Relaxed structures: ZrNi6Si4

In ZrNi6Si4, every Zr atom was replaced by Ti or Ta. Each began in the structure of ZrNi6Si4, and the atoms and the lattice relaxed within its symmetry.

ZrNi6Si4 (P-6m2), relaxed in LDA (VASP):
{"group": "P-6m2", "cell": {"a": 6.471, "c": 3.55}, "sites": [["Ni", "3j", 0.5349, 0.0698, 0], ["Ni", "3k", 0.2023, 0.4046, 0.5], ["Si", "1c", "1/3", "2/3", 0], ["Si", "3k", 0.3849, 0.1924, 0.5], ["Zr", "1a", 0, 0, 0]]}

ZrNi6Si4 (P-6m2), relaxed in vdW-DF3-opt2 (Quantum ESPRESSO):
{"group": "P-6m2", "cell": {"a": 6.558, "c": 3.591}, "sites": [["Ni", "3j", 0.5349, 0.0697, 0], ["Ni", "3k", 0.2017, 0.4034, 0.5], ["Si", "1c", "1/3", "2/3", 0], ["Si", "3k", 0.3843, 0.1921, 0.5], ["Zr", "1a", 0, 0, 0]]}

ZrNi6Si4 (P-6m2), relaxed in r2SCAN+rVV10 (our DFT code):
{"group": "P-6m2", "cell": {"a": 6.507, "c": 3.583}, "sites": [["Ni", "3j", 0.5346, 0.0692, 0], ["Ni", "3k", 0.2022, 0.4044, 0.5], ["Si", "1c", "1/3", "2/3", 0], ["Si", "3k", 0.3868, 0.1934, 0.5], ["Zr", "1a", 0, 0, 0]]}

ZrNi6Si4 (P-6m2), relaxed in HSE12s (our DFT code):
{"group": "P-6m2", "cell": {"a": 6.514, "c": 3.547}, "sites": [["Ni", "3j", 0.5342, 0.0685, 0], ["Ni", "3k", 0.2015, 0.403, 0.5], ["Si", "1c", "1/3", "2/3", 0], ["Si", "3k", 0.3842, 0.1921, 0.5], ["Zr", "1a", 0, 0, 0]]}

TiNi6Si4 (P-6m2), relaxed in LDA (VASP):
{"group": "P-6m2", "cell": {"a": 6.477, "c": 3.455}, "sites": [["Ni", "3j", 0.5349, 0.0698, 0], ["Ni", "3k", 0.201, 0.402, 0.5], ["Si", "1c", "1/3", "2/3", 0], ["Si", "3k", 0.3753, 0.1877, 0.5], ["Ti", "1a", 0, 0, 0]]}

TiNi6Si4 (P-6m2), relaxed in vdW-DF3-opt2 (Quantum ESPRESSO):
{"group": "P-6m2", "cell": {"a": 6.566, "c": 3.496}, "sites": [["Ni", "3j", 0.5349, 0.0698, 0], ["Ni", "3k", 0.2003, 0.4006, 0.5], ["Si", "1c", "1/3", "2/3", 0], ["Si", "3k", 0.3751, 0.1875, 0.5], ["Ti", "1a", 0, 0, 0]]}

TiNi6Si4 (P-6m2), relaxed in r2SCAN+rVV10 (our DFT code):
{"group": "P-6m2", "cell": {"a": 6.512, "c": 3.489}, "sites": [["Ni", "3j", 0.5346, 0.0692, 0], ["Ni", "3k", 0.2007, 0.4014, 0.5], ["Si", "1c", "1/3", "2/3", 0], ["Si", "3k", 0.3773, 0.1886, 0.5], ["Ti", "1a", 0, 0, 0]]}

TiNi6Si4 (P-6m2), relaxed in HSE12s (our DFT code):
{"group": "P-6m2", "cell": {"a": 6.521, "c": 3.44}, "sites": [["Ni", "3j", 0.5344, 0.0688, 0], ["Ni", "3k", 0.1993, 0.3986, 0.5], ["Si", "1c", "1/3", "2/3", 0], ["Si", "3k", 0.3748, 0.1874, 0.5], ["Ti", "1a", 0, 0, 0]]}

TaNi6Si4 (P-6m2), relaxed in PBEsol (our DFT code):
{"group": "P-6m2", "cell": {"a": 6.512, "c": 3.492}, "sites": [["Ni", "3j", 0.5346, 0.0692, 0], ["Ni", "3k", 0.2001, 0.4003, 0.5], ["Si", "1c", "1/3", "2/3", 0], ["Si", "3k", 0.3799, 0.1899, 0.5], ["Ta", "1a", 0, 0, 0]]}

TaNi6Si4 (P-6m2), relaxed in LDA (VASP):
{"group": "P-6m2", "cell": {"a": 6.468, "c": 3.467}, "sites": [["Ni", "3j", 0.5347, 0.0694, 0], ["Ni", "3k", 0.2004, 0.4008, 0.5], ["Si", "1c", "1/3", "2/3", 0], ["Si", "3k", 0.3796, 0.1898, 0.5], ["Ta", "1a", 0, 0, 0]]}

TaNi6Si4 (P-6m2), relaxed in vdW-DF3-opt2 (Quantum ESPRESSO):
{"group": "P-6m2", "cell": {"a": 6.557, "c": 3.503}, "sites": [["Ni", "3j", 0.5347, 0.0694, 0], ["Ni", "3k", 0.1996, 0.3992, 0.5], ["Si", "1c", "1/3", "2/3", 0], ["Si", "3k", 0.3788, 0.1894, 0.5], ["Ta", "1a", 0, 0, 0]]}

TaNi6Si4 (P-6m2), relaxed in r2SCAN+rVV10 (our DFT code):
{"group": "P-6m2", "cell": {"a": 6.499, "c": 3.495}, "sites": [["Ni", "3j", 0.5344, 0.0687, 0], ["Ni", "3k", 0.2001, 0.4001, 0.5], ["Si", "1c", "1/3", "2/3", 0], ["Si", "3k", 0.3806, 0.1903, 0.5], ["Ta", "1a", 0, 0, 0]]}

TaNi6Si4 (P-6m2), relaxed in HSE12s (our DFT code):
{"group": "P-6m2", "cell": {"a": 6.503, "c": 3.462}, "sites": [["Ni", "3j", 0.5346, 0.0693, 0], ["Ni", "3k", 0.1992, 0.3983, 0.5], ["Si", "1c", "1/3", "2/3", 0], ["Si", "3k", 0.3787, 0.1894, 0.5], ["Ta", "1a", 0, 0, 0]]}

TaNi6Si4 (P-6m2), relaxed in HSE06 (our DFT code):
{"group": "P-6m2", "cell": {"a": 6.525, "c": 3.475}, "sites": [["Ni", "3j", 0.5344, 0.0689, 0], ["Ni", "3k", 0.1992, 0.3984, 0.5], ["Si", "1c", "1/3", "2/3", 0], ["Si", "3k", 0.3784, 0.1892, 0.5], ["Ta", "1a", 0, 0, 0]]}
